Relaxed structures from a DFT study of SiBrCl adsorbed on Si-terminated ZrSi2(021) (axes c < a < b)

They can include metastable forms and reference structures, such as a clean host or a free molecule. Learned potentials proposed many of the starting structures, and made any amorphous part.

A slab (BrClSi37Zr18), relaxed in rev-vdW-DF2 with the first 30 atoms held:
57
Lattice="9.9472 0 0 -3.7619 9.2084 0 0 0 25" pbc="T T F"
Si 2.498 0.55 6
Si 4.559 3.619 6
Si 6.621 6.689 6
Si 7.399 1.712 6.352
Si -0.487 4.781 6.352
Si 1.575 7.851 6.352
Zr 9.669 0.187 7.045
Zr 1.783 3.256 7.045
Zr 3.845 6.326 7.045
Zr 4.782 1.242 7.301
Zr 6.844 4.311 7.301
Zr -1.041 7.381 7.301
Si -0.833 2.787 7.994
Si 1.229 5.856 7.994
Si 3.291 8.926 7.994
Si 2.007 0.879 8.345
Si 4.068 3.949 8.345
Si 6.13 7.018 8.345
Si 5.917 2.707 9.291
Si -1.969 5.777 9.291
Si 0.093 8.846 9.291
Si 8.756 0.8 9.642
Si 0.871 3.869 9.642
Si 2.932 6.939 9.642
Zr 3.141 2.345 10.335
Zr 5.202 5.414 10.335
Zr -2.683 8.484 10.335
Zr 6.14 0.33 10.591
Zr 8.202 3.4 10.591
Zr 0.316 6.469 10.591
Si 0.499 1.877 11.262
Si 2.585 4.947 11.303
Si 4.633 8.016 11.275
Si -0.444 9.185 11.649
Si 5.406 3.074 11.669
Si -2.495 6.121 11.674
Si 7.205 1.845 12.639
Si -0.652 4.897 12.575
Si 1.386 7.972 12.586
Si -3.578 9.116 12.944
Si 2.231 2.907 12.98
Si 4.353 6.033 13.025
Zr 4.541 1.386 13.599
Zr -1.281 7.545 13.644
Zr 6.64 4.501 13.691
Zr 3.725 8.628 13.835
Zr -0.401 2.5 13.884
Zr 1.651 5.587 13.869
Si 3.788 4.027 14.449
Si 1.787 0.983 14.522
Si 5.985 7.261 14.509
Si -0.83 5.044 14.907
Si 1.202 8.124 14.929
Si 7.027 1.874 15.023
Si 5.02 2.777 16.043
Br 6.149 4.771 16.659
Cl 4.378 2.054 17.889

A slab (BrClSi37Zr18), relaxed in rev-vdW-DF2 with the first 30 atoms held:
57
Lattice="9.9472 0 0 -3.7619 9.2084 0 0 0 25" pbc="T T F"
Si 2.498 0.55 6
Si 4.559 3.619 6
Si 6.621 6.689 6
Si 7.399 1.712 6.352
Si -0.487 4.781 6.352
Si 1.575 7.851 6.352
Zr 9.669 0.187 7.045
Zr 1.783 3.256 7.045
Zr 3.845 6.326 7.045
Zr 4.782 1.242 7.301
Zr 6.844 4.311 7.301
Zr -1.041 7.381 7.301
Si -0.833 2.787 7.994
Si 1.229 5.856 7.994
Si 3.291 8.926 7.994
Si 2.007 0.879 8.345
Si 4.068 3.949 8.345
Si 6.13 7.018 8.345
Si 5.917 2.707 9.291
Si -1.969 5.777 9.291
Si 0.093 8.846 9.291
Si 8.756 0.8 9.642
Si 0.871 3.869 9.642
Si 2.932 6.939 9.642
Zr 3.141 2.345 10.335
Zr 5.202 5.414 10.335
Zr -2.683 8.484 10.335
Zr 6.14 0.33 10.591
Zr 8.202 3.4 10.591
Zr 0.316 6.469 10.591
Si 0.509 1.885 11.293
Si 2.573 4.954 11.278
Si 4.634 8.022 11.278
Si 5.413 3.042 11.655
Si -2.469 6.117 11.655
Si -0.422 9.192 11.666
Si 7.23 1.812 12.583
Si -0.643 4.899 12.583
Si 1.408 7.963 12.567
Si 4.319 6.008 12.924
Si 2.219 2.917 13.014
Si -3.561 9.12 13.014
Zr 6.662 4.434 13.618
Zr 4.554 1.393 13.659
Zr -1.268 7.535 13.659
Zr 1.673 5.583 13.829
Zr 3.711 8.617 13.829
Zr -0.404 2.499 13.886
Si 3.97 4.1 14.478
Si 5.953 7.053 14.478
Si 1.813 1.01 14.567
Si 7.022 1.933 14.924
Si -0.835 5.047 14.924
Si 1.208 8.097 14.898
Si 4.846 5.654 16.076
Br 6.423 4.594 17.356
Cl 3.584 6.502 17.517

A slab (BrClSi37Zr18), relaxed in rev-vdW-DF2 with the first 30 atoms held:
57
Lattice="9.9472 0 0 -3.7619 9.2084 0 0 0 25" pbc="T T F"
Si 2.498 0.55 6
Si 4.559 3.619 6
Si 6.621 6.689 6
Si 7.399 1.712 6.352
Si -0.487 4.781 6.352
Si 1.575 7.851 6.352
Zr 9.669 0.187 7.045
Zr 1.783 3.256 7.045
Zr 3.845 6.326 7.045
Zr 4.782 1.242 7.301
Zr 6.844 4.311 7.301
Zr -1.041 7.381 7.301
Si -0.833 2.787 7.994
Si 1.229 5.856 7.994
Si 3.291 8.926 7.994
Si 2.007 0.879 8.345
Si 4.068 3.949 8.345
Si 6.13 7.018 8.345
Si 5.917 2.707 9.291
Si -1.969 5.777 9.291
Si 0.093 8.846 9.291
Si 8.756 0.8 9.642
Si 0.871 3.869 9.642
Si 2.932 6.939 9.642
Zr 3.141 2.345 10.335
Zr 5.202 5.414 10.335
Zr -2.683 8.484 10.335
Zr 6.14 0.33 10.591
Zr 8.202 3.4 10.591
Zr 0.316 6.469 10.591
Si 0.51 1.878 11.273
Si 2.559 4.946 11.261
Si 4.647 8.016 11.301
Si 5.379 3.047 11.65
Si -2.479 6.143 11.671
Si -0.434 9.191 11.674
Si 7.209 1.832 12.585
Si -0.679 4.913 12.639
Si 1.41 7.968 12.576
Si 2.246 2.972 12.949
Si 4.295 5.973 12.98
Si -3.529 9.099 13.023
Zr 4.543 1.405 13.645
Zr 6.603 4.451 13.6
Zr -1.24 7.572 13.691
Zr -0.399 2.484 13.832
Zr 1.664 5.569 13.882
Zr 3.714 8.655 13.864
Si 5.847 7.099 14.444
Si 1.857 1.116 14.513
Si 3.853 4.055 14.523
Si 7.026 1.982 14.929
Si 1.235 8.112 14.908
Si -0.849 4.93 15.022
Si 7.145 5.927 16.03
Cl -1.733 7.768 16.534
Br 6.471 5.162 18.039

A slab (BrClSi37Zr18), relaxed in rev-vdW-DF2 with the first 30 atoms held:
57
Lattice="9.9472 0 0 -3.7619 9.2084 0 0 0 25" pbc="T T F"
Si 2.498 0.55 6
Si 4.559 3.619 6
Si 6.621 6.689 6
Si 7.399 1.712 6.352
Si -0.487 4.781 6.352
Si 1.575 7.851 6.352
Zr 9.669 0.187 7.045
Zr 1.783 3.256 7.045
Zr 3.845 6.326 7.045
Zr 4.782 1.242 7.301
Zr 6.844 4.311 7.301
Zr -1.041 7.381 7.301
Si -0.833 2.787 7.994
Si 1.229 5.856 7.994
Si 3.291 8.926 7.994
Si 2.007 0.879 8.345
Si 4.068 3.949 8.345
Si 6.13 7.018 8.345
Si 5.917 2.707 9.291
Si -1.969 5.777 9.291
Si 0.093 8.846 9.291
Si 8.756 0.8 9.642
Si 0.871 3.869 9.642
Si 2.932 6.939 9.642
Zr 3.141 2.345 10.335
Zr 5.202 5.414 10.335
Zr -2.683 8.484 10.335
Zr 6.14 0.33 10.591
Zr 8.202 3.4 10.591
Zr 0.316 6.469 10.591
Si 0.511 1.885 11.281
Si 2.572 4.953 11.281
Si 4.633 8.024 11.294
Si 5.418 3.049 11.652
Si -2.484 6.123 11.665
Si -0.412 9.178 11.652
Si 7.243 1.83 12.585
Si -0.653 4.893 12.566
Si 1.407 7.951 12.585
Si 2.256 2.939 12.927
Si 4.324 6.051 13.015
Si -3.604 9.056 13.015
Zr 4.598 1.366 13.606
Zr 6.617 4.467 13.657
Zr -1.271 7.532 13.657
Zr -0.39 2.513 13.834
Zr 1.65 5.549 13.834
Zr 3.719 8.638 13.888
Si 1.911 1.032 14.48
Si 3.891 3.979 14.48
Si 5.936 7.149 14.569
Si 7.044 1.979 14.925
Si -0.856 5.029 14.895
Si 1.193 8.078 14.925
Si 2.815 2.563 16.09
Cl 4.262 1.592 17.282
Br 1.439 3.488 17.642

A slab (BrClSi37Zr18), relaxed in rev-vdW-DF2 with the first 30 atoms held:
57
Lattice="9.9472 0 0 -3.7619 9.2084 0 0 0 25" pbc="T T F"
Si 2.498 0.55 6
Si 4.559 3.619 6
Si 6.621 6.689 6
Si 7.399 1.712 6.352
Si -0.487 4.781 6.352
Si 1.575 7.851 6.352
Zr 9.669 0.187 7.045
Zr 1.783 3.256 7.045
Zr 3.845 6.326 7.045
Zr 4.782 1.242 7.301
Zr 6.844 4.311 7.301
Zr -1.041 7.381 7.301
Si -0.833 2.787 7.994
Si 1.229 5.856 7.994
Si 3.291 8.926 7.994
Si 2.007 0.879 8.345
Si 4.068 3.949 8.345
Si 6.13 7.018 8.345
Si 5.917 2.707 9.291
Si -1.969 5.777 9.291
Si 0.093 8.846 9.291
Si 8.756 0.8 9.642
Si 0.871 3.869 9.642
Si 2.932 6.939 9.642
Zr 3.141 2.345 10.335
Zr 5.202 5.414 10.335
Zr -2.683 8.484 10.335
Zr 6.14 0.33 10.591
Zr 8.202 3.4 10.591
Zr 0.316 6.469 10.591
Si 0.501 1.882 11.26
Si 2.563 4.96 11.272
Si 4.633 8.033 11.26
Si -2.446 6.106 11.648
Si -0.392 9.164 11.648
Si 5.438 3.029 11.653
Si 7.262 1.804 12.614
Si -0.627 4.873 12.599
Si 1.437 7.946 12.599
Si -3.535 9.056 12.845
Si 2.215 2.933 13.001
Si 4.307 6.049 13.001
Zr 4.59 1.348 13.633
Zr 6.674 4.45 13.633
Zr -1.23 7.508 13.642
Zr -0.387 2.417 13.848
Zr 3.802 8.653 13.848
Zr 1.686 5.549 13.885
Si 4.025 3.978 14.307
Si 1.907 0.904 14.465
Si 6.07 7.102 14.465
Si -0.837 4.988 14.942
Si 1.252 8.096 14.942
Si 6.967 2.002 14.973
Si 9.871 0.052 15.55
Br 2.937 4.713 16.283
Cl 9.749 0.138 17.64
